Relaxed surfaces of Ta3Ru (Fm-3m)

Miller indices refer to the conventional cell with roughly a = 6.4 Å. A slab's termination, or an adsorbate's site, needn't be the most stable one. Unless it was free, the lattice is the bulk crystal's, which may come from another functional.

A (110) slab (7 Ru and 21 Ta atoms), relaxed in r2SCAN:
28
Lattice="4.5466 0 0 0 6.4299 0 0 0 28.5399" pbc="T T F"
Ta 0 0 7.361
Ta 2.273 1.632 7.525
Ta 2.273 4.798 7.525
Ru 0 3.215 7.631
Ru 2.273 0 9.678
Ta 0 1.59 9.719
Ta 2.273 3.215 9.733
Ta 0 4.84 9.719
Ta 0 0 11.984
Ta 2.273 1.613 12.014
Ru 0 3.215 11.988
Ta 2.273 4.817 12.014
Ru 2.273 0 14.27
Ta 0 1.602 14.27
Ta 2.273 3.215 14.27
Ta 0 4.827 14.27
Ta 2.273 1.613 16.526
Ta 2.273 4.817 16.526
Ta 0 0 16.556
Ru 0 3.215 16.551
Ta 0 1.59 18.821
Ta 2.273 3.215 18.807
Ta 0 4.84 18.821
Ru 2.273 0 18.862
Ru 0 3.215 20.908
Ta 2.273 1.632 21.015
Ta 2.273 4.798 21.015
Ta 0 0 21.179

A (331) slab (14 Ru and 42 Ta atoms), relaxed in r2SCAN:
56
Lattice="4.5466 0 0 0 19.8183 0 0 0 25.2258" pbc="T T F"
Ru 0 2.85 7.789
Ta 2.273 1.451 7.879
Ta 0 11.319 8.059
Ta 0 19.699 8.123
Ta 2.273 9.823 8.204
Ta 0 8.292 8.644
Ta 2.273 18.192 8.66
Ru 2.273 6.773 9.095
Ru 0 16.718 9.134
Ta 0 5.261 9.228
Ta 2.273 15.206 9.351
Ta 2.273 3.676 9.519
Ta 0 13.612 9.585
Ta 2.273 12.05 9.959
Ta 0 2.05 10.054
Ru 2.273 0.517 10.343
Ru 0 10.435 10.404
Ta 2.273 8.903 10.773
Ta 0 18.796 10.785
Ta 0 7.313 11.142
Ta 2.273 17.24 11.194
Ta 2.273 5.722 11.46
Ta 0 15.642 11.529
Ru 0 4.192 11.789
Ru 2.273 14.116 11.846
Ta 2.273 2.615 12.173
Ta 0 12.527 12.183
Ta 0 1.043 12.613
Ta 2.273 10.952 12.613
Ta 0 9.378 13.043
Ta 2.273 19.289 13.053
Ru 2.273 7.788 13.38
Ru 0 17.712 13.437
Ta 0 6.262 13.697
Ta 2.273 16.183 13.765
Ta 2.273 4.665 14.031
Ta 0 14.591 14.084
Ta 0 3.108 14.44
Ta 2.273 13.002 14.452
Ru 0 11.47 14.822
Ru 2.273 1.569 14.882
Ta 0 0.036 15.171
Ta 2.273 9.854 15.267
Ta 0 8.293 15.641
Ta 2.273 18.229 15.707
Ta 2.273 6.699 15.874
Ta 0 16.644 15.997
Ru 0 5.187 16.091
Ru 2.273 15.132 16.131
Ta 2.273 3.712 16.566
Ta 0 13.612 16.582
Ta 2.273 12.082 17.022
Ta 0 2.205 17.103
Ta 0 10.585 17.166
Ta 2.273 0.635 17.347
Ru 0 19.055 17.437

A (111) slab (4 Ru and 12 Ta atoms), relaxed in r2SCAN with the first 6 atoms held:
16
Lattice="4.5466 0 0 -2.2733 3.9375 0 0 0 28.8211" pbc="T T F"
Ta 0 0 12.09
Ta 0 2.625 13.018
Ta 2.273 1.312 13.947
Ru 0 0 14.875
Ta 0 2.625 15.803
Ta 2.273 1.312 16.731
Ru 0 2.625 7.854
Ta 2.273 1.312 8.319
Ta 0 0 9.151
Ta 0 2.625 10.277
Ru 2.273 1.312 11.07
Ta 0 0 17.682
Ru 0 2.625 18.584
Ta 2.273 1.312 19.554
Ta 0 0 20.436
Ta 0 2.625 21.102

A (211) slab (8 Ru and 24 Ta atoms), relaxed in r2SCAN:
32
Lattice="4.5466 0 0 0 11.1369 0 0 0 24.0875" pbc="T T F"
Ta 0 0.145 7.444
Ta 0 2.827 7.648
Ta 0 8.529 7.605
Ru 0 5.621 7.766
Ta 2.273 4.617 8.74
Ta 2.273 7.448 8.679
Ta 2.273 10.255 8.735
Ru 2.273 1.884 8.774
Ru 0 9.277 10.033
Ta 0 0.866 10.081
Ta 0 3.674 10.091
Ta 0 6.518 10.083
Ru 2.273 5.572 11.336
Ta 2.273 8.345 11.342
Ta 2.273 2.759 11.38
Ta 2.273 11.11 11.374
Ta 0 4.666 12.707
Ta 0 7.451 12.713
Ta 0 10.217 12.746
Ru 0 1.852 12.751
Ta 2.273 0.906 14.005
Ta 2.273 3.751 13.996
Ta 2.273 6.558 14.006
Ru 2.273 9.284 14.055
Ta 0 2.807 15.347
Ru 0 5.541 15.313
Ta 0 8.306 15.353
Ta 0 11.113 15.408
Ru 2.273 1.804 16.321
Ta 2.273 4.598 16.44
Ta 2.273 10.033 16.483
Ta 2.273 7.279 16.644
